Relaxed structures: I4/mmm WSi2(110) on P-3m1 La2O3(0001)

3 cells of WSi2(110) on 4 of La2O3(0001), with [3-3-1] along [11-20]; the film is strained by +0.7% and +0.0% in the plane and +0.0% along its normal. The learned potential PET-MAD placed the film on the substrate, for up to three pairs of terminations. DFT then relaxed up to 6 Å on each side of the interface, with the rest of the substrate held and the rest of the film rigid, and the same atoms of each slab alone.

The strained slab of I4/mmm WSi2(110) alone (36 Si and 18 W atoms), relaxed in r2SCAN+rVV10:
54
Lattice="7.8482 0 0 -3.9241 6.7967 0 0 0 25.6" pbc="T T F"
Si 5.597 2.105 7.102
Si 0.393 2.153 7.102
Si 1.673 4.371 7.102
Si 4.317 4.419 7.102
Si -2.251 6.636 7.102
Si 0.393 6.684 7.102
W 2.995 2.129 7.246
W -0.929 4.395 7.246
W 2.995 6.66 7.246
Si -0.28 0.988 9.374
Si 2.346 1.005 9.374
W 4.957 0.997 9.422
Si -1.578 3.271 9.374
W 1.033 3.262 9.422
Si 3.644 3.254 9.374
W -2.891 5.528 9.422
Si -0.28 5.519 9.374
Si 2.346 5.536 9.374
Si 0.381 2.133 11.658
W 2.996 2.13 11.666
Si 5.611 2.127 11.658
W -0.928 4.396 11.666
Si 1.686 4.393 11.658
Si 4.306 4.398 11.658
Si -2.238 6.659 11.658
Si 0.381 6.664 11.658
W 2.996 6.661 11.666
Si -0.277 0.988 13.922
Si 2.349 1.008 13.924
W 4.958 0.997 13.923
Si -1.575 3.273 13.924
W 1.034 3.263 13.923
Si 3.647 3.254 13.922
W -2.89 5.528 13.923
Si -0.278 5.519 13.922
Si 2.349 5.539 13.924
W 2.997 2.132 16.124
W -0.927 4.397 16.124
W 2.997 6.663 16.124
Si 0.382 2.134 16.197
Si 5.612 2.13 16.196
Si 1.688 4.396 16.196
Si 4.307 4.399 16.197
Si -2.236 6.662 16.196
Si 0.382 6.665 16.197
W 4.963 0.999 18.315
W 1.039 3.265 18.315
W -2.885 5.53 18.315
Si -0.286 0.975 18.468
Si 2.36 1.024 18.476
Si 3.638 3.241 18.468
Si -1.564 3.289 18.476
Si -0.286 5.506 18.468
Si 2.36 5.555 18.476
